Relaxed structures from a DFT study of these cases:
- Mo(CO)6 adsorbed on a full inhibitor layer of acetic acid (bound by AcOH → C2H3O2* + ½ H2; 7.4 per nm²) on bare W(110)
- the reaction [C2H3O2]* + Mo(CO)6 → [C2H3O2]Mo(CO)5* + CO at a full inhibitor layer of acetic acid (bound by AcOH → C2H3O2* + ½ H2; 7.4 per nm²) on bare W(110)
- the reaction Mo(CO)6 → Mo(CO)5* + CO* at a full inhibitor layer of acetic acid (bound by AcOH → C2H3O2* + ½ H2; 7.4 per nm²) on bare W(110)
- Mo(CO)6 adsorbed on a full inhibitor layer of acetic acid (bound by AcOH → C2H3O2* + ½ H2; 7.4 per nm²), less one molecule per cell, on bare W(110)
- the reaction [C2H3O2]* + Mo(CO)6 → [C2H3O2]Mo(CO)5* + CO at a full inhibitor layer of acetic acid (bound by AcOH → C2H3O2* + ½ H2; 7.4 per nm²), less one molecule per cell, on bare W(110)

They can include metastable forms and reference structures, such as a clean host or a free molecule. Learned potentials proposed many of the starting structures, and made any amorphous part.

A slab (C28H33MoO28W84), relaxed in r2SCAN+rVV10 with the first 42 atoms held:
174
Lattice="12.9382 0 0 -5.9863 11.47 0 0 0 30" pbc="T T F"
W 3.862 0.273 6
W 11.586 0.819 6
W 6.373 1.365 6
W 1.159 1.912 6
W 8.883 2.458 6
W 3.669 3.004 6
W -1.545 3.55 6
W 6.179 4.096 6
W 0.965 4.643 6
W 8.69 5.189 6
W 3.476 5.735 6
W -1.738 6.281 6
W 5.986 6.827 6
W 0.772 7.374 6
W 8.497 7.92 6
W 3.283 8.466 6
W -1.931 9.012 6
W 5.793 9.558 6
W 0.579 10.104 6
W -4.635 10.651 6
W 3.09 11.197 6
W 0 0 8.235
W 7.724 0.546 8.235
W 2.51 1.092 8.235
W 10.235 1.639 8.235
W 5.021 2.185 8.235
W -0.193 2.731 8.235
W 7.531 3.277 8.235
W 2.317 3.823 8.235
W 10.042 4.37 8.235
W 4.828 4.916 8.235
W -0.386 5.462 8.235
W 7.338 6.008 8.235
W 2.124 6.554 8.235
W -3.09 7.101 8.235
W 4.635 7.647 8.235
W -0.579 8.193 8.235
W 7.145 8.739 8.235
W 1.931 9.285 8.235
W -3.283 9.832 8.235
W 4.441 10.378 8.235
W -0.772 10.924 8.235
W -1.554 3.553 10.45
W -1.928 9.011 10.448
W 3.857 0.275 10.465
W 11.586 0.814 10.457
W 6.37 1.365 10.481
W 1.159 1.917 10.458
W 8.881 2.455 10.458
W 3.673 3.013 10.469
W 6.171 4.092 10.478
W 0.974 4.641 10.463
W 8.68 5.191 10.457
W 3.483 5.731 10.471
W -1.729 6.286 10.455
W 5.977 6.824 10.474
W 0.777 7.371 10.477
W 8.5 7.92 10.454
W 3.282 8.463 10.467
W 5.796 9.563 10.472
W 0.578 10.106 10.461
W -4.628 10.652 10.459
W 3.089 11.195 10.454
W -0.213 2.735 12.63
W 10.038 4.368 12.638
W 12.923 0.024 12.659
W 7.727 0.523 12.68
W 2.527 1.08 12.668
W 10.195 1.659 12.663
W 5.023 2.18 12.691
W 7.513 3.269 12.671
W 2.295 3.832 12.689
W -0.398 5.474 12.654
W 7.36 5.981 12.659
W 2.142 6.544 12.683
W -3.094 7.12 12.652
W 4.667 7.655 12.675
W -0.581 8.186 12.681
W 7.154 8.763 12.652
W 1.969 9.259 12.662
W -3.29 9.827 12.677
W 4.44 10.405 12.676
W -0.755 10.889 12.655
W 4.811 4.929 12.783
O 12.708 0.015 14.728
O 2.514 0.822 14.742
O 10.152 1.946 14.739
O -0.115 2.846 14.698
O 7.331 3.12 14.737
O 1.958 3.64 14.735
O 9.98 4.164 14.71
O -0.432 5.68 14.722
O 7.652 6.067 14.703
O -3.263 6.981 14.706
O 6.97 8.69 14.716
O 2.051 9.02 14.729
O -3.28 10.07 14.736
O -0.546 10.896 14.719
O 7.507 0.258 14.762
O 5.283 2.249 14.772
O 4.82 4.994 14.754
O 2.25 6.805 14.773
O -0.623 7.899 14.757
O 4.91 7.856 14.762
O 4.646 10.677 14.751
C 10.009 3.058 15.324
C 0.915 3.234 15.32
C 8.658 6.522 15.314
C -0.593 6.775 15.337
C 2.264 7.936 15.347
C 5.935 8.316 15.348
C -3.361 11.178 15.338
C 0.525 11.187 15.33
C 5.641 11.209 15.328
C 6.33 2.657 15.361
C 4.852 5.075 16.054
H 3.566 3.426 16.448
H 2.799 4.994 16.511
O 5.756 5.604 16.685
C 11.534 0.117 16.771
H 11.662 1.194 16.83
C 9.851 3.1 16.811
C 0.862 3.195 16.816
C 3.702 4.452 16.782
C 8.678 6.555 16.805
C -0.732 6.702 16.823
C 2.554 8.011 16.813
C 5.935 8.472 16.834
C 0.584 10.826 16.78
C -3.322 11.189 16.832
C 6.421 2.574 16.852
H 0.363 9.761 16.858
H 2.971 8.989 17.04
H 7.249 1.916 17.115
H -0.097 2.802 17.137
H 9.024 3.764 17.055
H -1.405 5.884 17.074
H 3.247 7.225 17.101
H 8.87 7.581 17.126
H 5.084 9.077 17.136
H 1.681 0.008 17.214
H 3.381 0.469 17.168
H 9.664 2.11 17.217
H 1.664 2.566 17.203
H 0.997 4.196 17.225
H 9.507 5.947 17.164
H 7.74 6.191 17.207
H -1.106 7.639 17.23
H 6.86 8.946 17.154
H -3.053 10.208 17.216
H 1.564 11.037 17.199
H 4.58 11.313 17.188
H 5.498 2.194 17.278
H 10.755 3.512 17.267
H 6.63 3.563 17.258
H 0.235 6.465 17.27
H 5.833 7.494 17.297
H 6.348 11.128 17.348
H -0.186 11.36 17.336
H 1.64 7.896 17.396
H 3.886 4.506 17.854
O 3.841 1.832 19.306
O 1.611 5.865 19.391
O -0.743 1.948 19.607
C 3.063 2.345 19.968
C 1.646 4.915 20.026
C 0.138 2.413 20.168
Mo 1.7 3.242 21.211
C 3.257 4.071 22.269
C 1.754 1.58 22.421
C 0.356 4.13 22.49
O 4.122 4.531 22.853
O 1.785 0.657 23.092
O -0.387 4.624 23.201

A slab (C28H33MoO28W84), relaxed in r2SCAN+rVV10 with the first 42 atoms held:
174
Lattice="12.9382 0 0 -5.9863 11.47 0 0 0 30" pbc="T T F"
W 3.862 0.273 6
W 11.586 0.819 6
W 6.373 1.365 6
W 1.159 1.912 6
W 8.883 2.458 6
W 3.669 3.004 6
W -1.545 3.55 6
W 6.179 4.096 6
W 0.965 4.643 6
W 8.69 5.189 6
W 3.476 5.735 6
W -1.738 6.281 6
W 5.986 6.827 6
W 0.772 7.374 6
W 8.497 7.92 6
W 3.283 8.466 6
W -1.931 9.012 6
W 5.793 9.558 6
W 0.579 10.104 6
W -4.635 10.651 6
W 3.09 11.197 6
W 0 0 8.235
W 7.724 0.546 8.235
W 2.51 1.092 8.235
W 10.235 1.639 8.235
W 5.021 2.185 8.235
W -0.193 2.731 8.235
W 7.531 3.277 8.235
W 2.317 3.823 8.235
W 10.042 4.37 8.235
W 4.828 4.916 8.235
W -0.386 5.462 8.235
W 7.338 6.008 8.235
W 2.124 6.554 8.235
W -3.09 7.101 8.235
W 4.635 7.647 8.235
W -0.579 8.193 8.235
W 7.145 8.739 8.235
W 1.931 9.285 8.235
W -3.283 9.832 8.235
W 4.441 10.378 8.235
W -0.772 10.924 8.235
W -1.554 3.553 10.449
W -1.928 9.012 10.449
W 3.857 0.275 10.465
W 11.586 0.814 10.457
W 6.37 1.364 10.481
W 1.159 1.917 10.458
W 8.881 2.455 10.458
W 3.673 3.013 10.469
W 6.171 4.092 10.477
W 0.974 4.641 10.463
W 8.68 5.191 10.457
W 3.483 5.731 10.471
W -1.729 6.285 10.455
W 5.977 6.824 10.474
W 0.777 7.371 10.476
W 8.5 7.92 10.455
W 3.282 8.463 10.467
W 5.796 9.563 10.472
W 0.578 10.106 10.461
W -4.628 10.652 10.459
W 3.088 11.195 10.455
W -0.213 2.735 12.63
W 10.038 4.368 12.638
W 12.923 0.024 12.658
W 7.727 0.522 12.68
W 2.528 1.083 12.668
W 10.195 1.659 12.662
W 5.024 2.179 12.691
W 7.514 3.269 12.669
W 2.294 3.832 12.688
W -0.398 5.474 12.654
W 7.36 5.98 12.659
W 2.141 6.545 12.682
W -3.095 7.121 12.652
W 4.666 7.654 12.675
W -0.58 8.186 12.681
W 7.154 8.762 12.652
W 1.97 9.259 12.663
W -3.291 9.828 12.678
W 4.441 10.404 12.676
W -0.755 10.889 12.656
W 4.812 4.928 12.783
O 12.71 0.016 14.727
O 2.515 0.827 14.741
O 10.152 1.946 14.739
O -0.115 2.846 14.698
O 7.335 3.12 14.736
O 1.955 3.65 14.735
O 9.981 4.164 14.71
O -0.435 5.681 14.723
O 7.65 6.066 14.704
O -3.266 6.982 14.707
O 6.968 8.688 14.717
O 2.052 9.017 14.731
O -3.281 10.075 14.738
O -0.546 10.895 14.719
O 7.508 0.255 14.763
O 5.288 2.245 14.772
O 4.817 4.99 14.753
O 2.249 6.801 14.772
O -0.624 7.901 14.757
O 4.907 7.856 14.761
O 4.648 10.678 14.751
C 10.01 3.058 15.324
C 0.912 3.242 15.32
C 8.655 6.524 15.315
C -0.599 6.777 15.337
C 2.264 7.931 15.347
C 5.931 8.317 15.348
C -3.36 11.184 15.339
C 0.525 11.184 15.33
C 5.642 11.212 15.327
C 6.335 2.655 15.36
C 4.854 5.06 16.053
H 3.582 3.385 16.404
H 2.818 4.95 16.568
O 5.741 5.617 16.684
C 11.535 0.123 16.769
H 11.669 1.2 16.825
C 9.854 3.1 16.812
C 0.853 3.218 16.816
C 3.729 4.394 16.783
C 8.671 6.562 16.806
C -0.751 6.707 16.822
C 2.553 8.002 16.813
C 5.927 8.479 16.833
C 0.584 10.822 16.78
C -3.323 11.199 16.833
C 6.43 2.571 16.851
H 0.361 9.758 16.858
H 2.974 8.977 17.044
H 7.259 1.915 17.112
H -0.092 2.793 17.137
H 9.031 3.768 17.058
H -1.415 5.881 17.07
H 3.243 7.211 17.1
H 8.882 7.585 17.124
H 5.085 9.101 17.126
H 3.362 0.495 17.169
H 9.663 2.111 17.217
H 1.677 2.629 17.22
H 0.944 4.231 17.209
H 9.485 5.938 17.17
H 7.724 6.217 17.205
H -1.143 7.641 17.22
H 6.857 8.938 17.157
H -3.031 10.225 17.219
H 1.566 11.03 17.199
H 4.579 11.326 17.185
H -4.313 11.464 17.212
H 5.508 2.189 17.28
H 10.762 3.506 17.266
H 6.638 3.56 17.257
H 0.215 6.487 17.281
H 5.803 7.506 17.301
H 6.346 11.131 17.348
H -0.184 11.359 17.337
H 1.638 7.888 17.395
H 3.943 4.401 17.851
O 3.884 1.785 19.351
O 1.646 5.82 19.361
O -0.709 1.886 19.597
C 3.096 2.306 19.996
C 1.671 4.874 20.003
C 0.166 2.364 20.157
Mo 1.711 3.214 21.208
C 3.247 4.061 22.283
C 1.751 1.571 22.445
C 0.345 4.113 22.455
O 4.099 4.532 22.878
O 1.776 0.659 23.13
O -0.414 4.613 23.145

A slab (C28H33MoO28W84), relaxed in r2SCAN+rVV10 with the first 42 atoms held:
174
Lattice="12.9382 0 0 -5.9863 11.47 0 0 0 30" pbc="T T F"
W 3.862 0.273 6
W 11.586 0.819 6
W 6.373 1.365 6
W 1.159 1.912 6
W 8.883 2.458 6
W 3.669 3.004 6
W -1.545 3.55 6
W 6.179 4.096 6
W 0.965 4.643 6
W 8.69 5.189 6
W 3.476 5.735 6
W -1.738 6.281 6
W 5.986 6.827 6
W 0.772 7.374 6
W 8.497 7.92 6
W 3.283 8.466 6
W -1.931 9.012 6
W 5.793 9.558 6
W 0.579 10.104 6
W -4.635 10.651 6
W 3.09 11.197 6
W 0 0 8.235
W 7.724 0.546 8.235
W 2.51 1.092 8.235
W 10.235 1.639 8.235
W 5.021 2.185 8.235
W -0.193 2.731 8.235
W 7.531 3.277 8.235
W 2.317 3.823 8.235
W 10.042 4.37 8.235
W 4.828 4.916 8.235
W -0.386 5.462 8.235
W 7.338 6.008 8.235
W 2.124 6.554 8.235
W -3.09 7.101 8.235
W 4.635 7.647 8.235
W -0.579 8.193 8.235
W 7.145 8.739 8.235
W 1.931 9.285 8.235
W -3.283 9.832 8.235
W 4.441 10.378 8.235
W -0.772 10.924 8.235
W -1.555 3.553 10.448
W -1.929 9.013 10.449
W 3.856 0.276 10.466
W 11.586 0.813 10.455
W 6.369 1.364 10.481
W 1.159 1.918 10.458
W 8.88 2.455 10.456
W 3.674 3.014 10.472
W 6.168 4.093 10.484
W 0.975 4.641 10.465
W 8.679 5.192 10.455
W 3.486 5.727 10.478
W -1.729 6.287 10.455
W 5.978 6.822 10.473
W 0.777 7.37 10.476
W 8.502 7.921 10.452
W 3.281 8.46 10.467
W 5.796 9.564 10.469
W 0.578 10.104 10.461
W -4.627 10.655 10.459
W 3.088 11.193 10.453
W -0.225 2.733 12.623
W 10.037 4.371 12.636
W 7.159 8.767 12.636
W 12.922 0.027 12.662
W 7.73 0.512 12.676
W 2.526 1.089 12.669
W 10.191 1.657 12.662
W 5.031 2.177 12.694
W 7.523 3.271 12.661
W 2.287 3.841 12.699
W -0.404 5.48 12.653
W 7.356 5.98 12.659
W 2.145 6.539 12.688
W -3.102 7.123 12.653
W 4.668 7.645 12.668
W -0.582 8.186 12.683
W 1.974 9.249 12.665
W -3.291 9.834 12.682
W 4.443 10.406 12.672
W -0.754 10.887 12.654
W 4.818 4.92 12.802
O 12.703 0.016 14.729
O 2.523 0.847 14.746
O 10.146 1.947 14.735
O -0.174 2.843 14.688
O 7.385 3.101 14.718
O 1.857 3.719 14.723
O 9.987 4.166 14.702
O -0.445 5.687 14.723
O 7.616 6.067 14.718
O -3.293 6.98 14.708
O 4.92 7.864 14.731
O 6.982 8.7 14.686
O 2.073 8.994 14.733
O -3.277 10.095 14.74
O 4.646 10.67 14.743
O -0.54 10.873 14.714
O 7.518 0.217 14.755
O 5.355 2.196 14.756
O 2.256 6.778 14.767
O -0.629 7.905 14.754
O 4.947 5.018 14.868
C 6.409 2.589 15.342
C 10.017 3.062 15.321
C 0.83 3.285 15.317
C 8.631 6.523 15.318
C -0.605 6.782 15.34
C 2.282 7.906 15.347
C 5.946 8.325 15.314
C 0.538 11.141 15.325
C -3.346 11.204 15.345
C 5.637 11.201 15.329
H 3.575 3.093 15.905
C 4.808 4.839 16.124
C 3.774 3.887 16.611
H 2.872 4.484 16.725
C 11.525 0.083 16.778
C 6.549 2.427 16.817
C 9.873 3.115 16.807
C 0.765 3.266 16.811
C 8.639 6.545 16.806
C -0.762 6.721 16.824
C 2.59 7.95 16.809
C 5.954 8.433 16.791
H 0.437 9.667 16.806
C 0.608 10.742 16.763
C -3.301 11.213 16.838
H 11.699 1.153 16.865
H 7.427 1.815 17.019
O 5.483 5.461 16.996
H 3.343 7.197 17.04
H -0.207 2.905 17.13
H 9.005 3.726 17.051
H -1.487 5.947 17.07
H 2.948 8.94 17.08
H 6.87 8.9 17.14
H 5.089 8.992 17.137
H 3.304 0.572 17.185
H 5.669 1.961 17.244
H 9.753 2.124 17.234
H 1.54 2.611 17.212
H 10.744 3.602 17.249
H 0.928 4.261 17.223
H 9.416 5.88 17.179
H 7.674 6.222 17.183
H 5.87 7.425 17.189
H 8.877 7.551 17.155
H -1.088 7.678 17.224
H -2.917 10.267 17.215
H 1.572 10.985 17.201
H 4.557 11.306 17.175
H -4.311 11.371 17.223
H 6.706 3.401 17.283
H 0.18 6.427 17.29
H -0.192 11.217 17.332
H 1.703 7.736 17.405
H 6.311 11.048 17.357
H 4.047 3.502 17.588
Mo 5.357 5.376 19.341
C 3.323 5.559 19.311
O 2.178 5.639 19.356
C 7.383 5.136 19.503
C 5.16 3.369 19.601
C 5.541 7.4 19.583
C 8.397 1.324 19.678
O 8.503 4.97 19.692
O 5.037 2.268 19.908
O 5.624 8.495 19.917
O 8.159 1.927 20.597
C 5.279 5.402 21.296
O 5.233 5.418 22.448

A slab (C27H33MoO27W84), relaxed in r2SCAN+rVV10 with the first 42 atoms held:
172
Lattice="12.9382 0 0 -5.9863 11.47 0 0 0 30" pbc="T T F"
W 3.862 0.273 6
W 11.586 0.819 6
W 6.373 1.365 6
W 1.159 1.912 6
W 8.883 2.458 6
W 3.669 3.004 6
W -1.545 3.55 6
W 6.179 4.096 6
W 0.965 4.643 6
W 8.69 5.189 6
W 3.476 5.735 6
W -1.738 6.281 6
W 5.986 6.827 6
W 0.772 7.374 6
W 8.497 7.92 6
W 3.283 8.466 6
W -1.931 9.012 6
W 5.793 9.558 6
W 0.579 10.104 6
W -4.635 10.651 6
W 3.09 11.197 6
W 0 0 8.235
W 7.724 0.546 8.235
W 2.51 1.092 8.235
W 10.235 1.639 8.235
W 5.021 2.185 8.235
W -0.193 2.731 8.235
W 7.531 3.277 8.235
W 2.317 3.823 8.235
W 10.042 4.37 8.235
W 4.828 4.916 8.235
W -0.386 5.462 8.235
W 7.338 6.008 8.235
W 2.124 6.554 8.235
W -3.09 7.101 8.235
W 4.635 7.647 8.235
W -0.579 8.193 8.235
W 7.145 8.739 8.235
W 1.931 9.285 8.235
W -3.283 9.832 8.235
W 4.441 10.378 8.235
W -0.772 10.924 8.235
W -1.554 3.553 10.448
W -1.927 9.011 10.447
W 3.856 0.275 10.465
W 11.586 0.813 10.455
W 6.368 1.367 10.48
W 1.159 1.917 10.459
W 8.879 2.456 10.457
W 3.672 3.014 10.474
W 6.168 4.095 10.486
W 0.976 4.64 10.465
W 8.679 5.192 10.456
W 3.486 5.729 10.479
W -1.728 6.285 10.454
W 5.979 6.823 10.476
W 0.778 7.368 10.477
W 8.501 7.919 10.452
W 3.282 8.461 10.466
W 5.795 9.564 10.47
W 0.577 10.106 10.458
W -4.628 10.652 10.458
W 3.088 11.196 10.451
W -0.223 2.733 12.624
W 10.038 4.369 12.636
W -3.093 7.118 12.648
W 7.156 8.764 12.642
W 12.921 0.025 12.661
W 7.724 0.522 12.678
W 2.527 1.073 12.669
W 10.19 1.657 12.659
W 5.017 2.185 12.693
W 7.513 3.272 12.67
W 2.301 3.83 12.698
W -0.396 5.47 12.657
W 7.363 5.984 12.666
W 2.143 6.541 12.688
W 4.666 7.65 12.673
W -0.579 8.183 12.68
W 1.968 9.265 12.651
W -3.289 9.824 12.676
W 4.439 10.409 12.672
W -0.756 10.89 12.651
W 4.819 4.932 12.801
O 12.701 0.014 14.728
O 2.527 0.803 14.744
O 10.143 1.94 14.729
O -0.155 2.83 14.694
O 7.337 3.093 14.726
O 1.939 3.548 14.717
O 9.98 4.158 14.701
O -0.422 5.678 14.722
O 7.648 6.081 14.722
O -3.256 6.976 14.698
O 4.91 7.868 14.747
O 6.973 8.701 14.697
O 2.054 9.052 14.718
O -3.27 10.054 14.732
O 4.642 10.672 14.743
O -0.552 10.891 14.711
O 7.5 0.252 14.758
O 5.273 2.253 14.76
O 2.235 6.841 14.762
O -0.615 7.897 14.756
O 5.006 5.054 14.876
C 6.335 2.626 15.346
C 10.004 3.052 15.317
C 0.89 3.174 15.317
C 8.669 6.528 15.317
C -0.577 6.774 15.34
C 2.259 7.971 15.339
C 5.937 8.33 15.329
C -3.337 11.161 15.341
C 0.52 11.174 15.326
C 5.633 11.203 15.328
H 2.704 5.112 16.045
C 4.813 5.106 16.139
H 3.428 3.606 16.566
C 3.486 4.69 16.662
C 11.519 0.095 16.773
H 11.637 1.173 16.844
C 6.437 2.495 16.824
C 0.858 3.121 16.811
C 9.831 3.1 16.798
C 8.699 6.561 16.804
C -0.7 6.7 16.827
C 2.563 8.036 16.8
C 5.947 8.455 16.809
H 0.382 9.724 16.83
C 0.577 10.794 16.77
C -3.283 11.157 16.833
H 8.985 3.745 17.023
O 5.709 5.439 16.966
H 3.33 7.306 17.044
H 7.258 1.824 17.071
H -0.119 2.793 17.149
H -1.432 5.935 17.081
H 8.926 7.576 17.138
H 6.866 8.927 17.144
H 2.9 9.037 17.057
H 5.084 9.023 17.148
H 3.262 0.551 17.193
H 5.509 2.121 17.248
H 9.659 2.113 17.217
H 1.619 2.43 17.177
H 1.075 4.101 17.234
H 9.497 5.915 17.167
H 7.749 6.223 17.2
H 5.87 7.46 17.238
H -2.833 10.234 17.193
H 1.547 11.022 17.204
H -4.3 11.23 17.228
H 4.567 11.278 17.183
H 6.666 3.468 17.251
H 10.713 3.544 17.266
H 0.25 6.376 17.258
H -0.995 7.656 17.252
H -0.211 11.298 17.328
H 1.683 7.81 17.403
H 6.336 11.109 17.35
H 3.371 4.971 17.705
Mo 5.731 5.394 19.326
C 4.674 3.646 19.415
C 7.485 4.357 19.432
C 6.827 7.106 19.513
O 4.096 2.665 19.563
O 8.47 3.807 19.648
C 4.031 6.496 19.591
O 7.451 8.038 19.757
O 3.112 7.118 19.887
C 5.784 5.324 21.28
O 5.803 5.278 22.431

A slab (C26H30MoO26W84), relaxed in r2SCAN+rVV10 with the first 42 atoms held:
167
Lattice="12.9382 0 0 -5.9863 11.47 0 0 0 30" pbc="T T F"
W 3.862 0.273 6
W 11.586 0.819 6
W 6.373 1.365 6
W 1.159 1.912 6
W 8.883 2.458 6
W 3.669 3.004 6
W -1.545 3.55 6
W 6.179 4.096 6
W 0.965 4.643 6
W 8.69 5.189 6
W 3.476 5.735 6
W -1.738 6.281 6
W 5.986 6.827 6
W 0.772 7.374 6
W 8.497 7.92 6
W 3.283 8.466 6
W -1.931 9.012 6
W 5.793 9.558 6
W 0.579 10.104 6
W -4.635 10.651 6
W 3.09 11.197 6
W 0 0 8.235
W 7.724 0.546 8.235
W 2.51 1.092 8.235
W 10.235 1.639 8.235
W 5.021 2.185 8.235
W -0.193 2.731 8.235
W 7.531 3.277 8.235
W 2.317 3.823 8.235
W 10.042 4.37 8.235
W 4.828 4.916 8.235
W -0.386 5.462 8.235
W 7.338 6.008 8.235
W 2.124 6.554 8.235
W -3.09 7.101 8.235
W 4.635 7.647 8.235
W -0.579 8.193 8.235
W 7.145 8.739 8.235
W 1.931 9.285 8.235
W -3.283 9.832 8.235
W 4.441 10.378 8.235
W -0.772 10.924 8.235
W 3.858 0.273 10.469
W 11.592 0.816 10.469
W 6.375 1.364 10.484
W 1.156 1.919 10.472
W 8.888 2.456 10.466
W 3.67 3.005 10.459
W -1.552 3.548 10.466
W 6.18 4.088 10.467
W 0.967 4.639 10.468
W 8.683 5.19 10.462
W 3.477 5.735 10.467
W -1.736 6.283 10.464
W 5.973 6.812 10.451
W 0.771 7.37 10.479
W 8.495 7.923 10.458
W 3.278 8.465 10.463
W -1.928 9.014 10.453
W 5.798 9.561 10.464
W 0.578 10.109 10.465
W -4.62 10.671 10.454
W 3.093 11.194 10.457
W 7.154 8.749 12.536
W 12.931 0 12.681
W 7.736 0.534 12.685
W 2.528 1.078 12.68
W 10.22 1.647 12.676
W 5.013 2.2 12.687
W -0.18 2.724 12.679
W 7.511 3.293 12.673
W 2.316 3.837 12.687
W 10.036 4.359 12.672
W 4.812 4.937 12.68
W -0.414 5.467 12.665
W 7.345 6.012 12.658
W 2.116 6.551 12.673
W -3.109 7.114 12.656
W 4.676 7.653 12.664
W -0.591 8.191 12.682
W 1.957 9.268 12.665
W -3.292 9.83 12.686
W 4.449 10.367 12.683
W -0.755 10.901 12.663
O 10.24 1.896 14.747
O 7.3 3.226 14.742
O 2.103 3.707 14.75
O 4.884 5.227 14.747
O -0.47 5.679 14.735
O -3.297 7.007 14.735
O 1.968 9.034 14.736
O -0.551 10.97 14.724
O 7.501 0.339 14.768
O 2.52 0.821 14.756
O 5.234 2.387 14.768
O 0.041 2.853 14.759
O 9.992 4.112 14.753
O 7.531 6.3 14.757
O 2.137 6.811 14.765
O 4.791 7.457 14.765
O -0.664 7.901 14.763
O -3.289 10.067 14.762
O 4.626 10.503 14.751
O 6.725 11.258 14.775
C 10.097 3.001 15.349
C 8.573 6.72 15.344
C -0.654 6.775 15.341
C 2.093 7.936 15.349
C 0.5 11.316 15.342
C 6.25 2.863 15.353
C 1.082 3.268 15.352
C 4.878 6.338 15.354
C 5.657 10.902 15.361
C -3.351 11.182 15.358
C 6.251 3.003 16.842
C 10.076 2.988 16.843
C 1.098 3.241 16.847
C 4.992 6.306 16.845
C -0.882 6.699 16.818
C 8.516 6.942 16.825
C 2.199 7.994 16.84
C 0.499 11.106 16.821
C 5.633 10.916 16.858
C -3.305 11.184 16.853
H -1.685 5.985 17.003
H 0.148 10.095 17.021
H 6.655 3.979 17.106
H 5.964 5.893 17.109
H 7.61 7.498 17.071
H 3.013 8.672 17.105
H 12.1 0.35 17.231
H 3.021 0.681 17.22
H 9.714 2.028 17.206
H 0.764 2.264 17.2
H 5.248 2.886 17.246
H 11.095 3.135 17.21
H 2.096 3.456 17.221
H 9.457 3.799 17.223
H 0.401 3.993 17.225
H -3.55 7.497 17.158
H -1.144 7.675 17.222
H 6.192 10.054 17.235
H -2.652 10.387 17.205
H 4.607 10.857 17.216
H -4.312 10.999 17.237
H 1.491 11.256 17.244
H 5.771 0.314 17.292
H 6.917 2.255 17.277
H 4.232 5.644 17.26
H 0.015 6.323 17.315
H 2.377 7.008 17.258
H 4.899 7.302 17.268
H 1.283 8.41 17.259
H 8.471 5.985 17.351
O 2.277 5.35 19.299
O -2.352 5.078 19.521
O -0.35 9.141 19.493
C 1.436 5.755 19.962
C -1.505 5.572 20.112
C -0.224 8.177 20.098
Mo -0.024 6.469 21.213
C 0.16 4.763 22.348
C 1.437 7.382 22.335
C -1.45 7.171 22.517
O 0.264 3.817 22.979
O 2.249 7.89 22.957
O -2.238 7.559 23.248
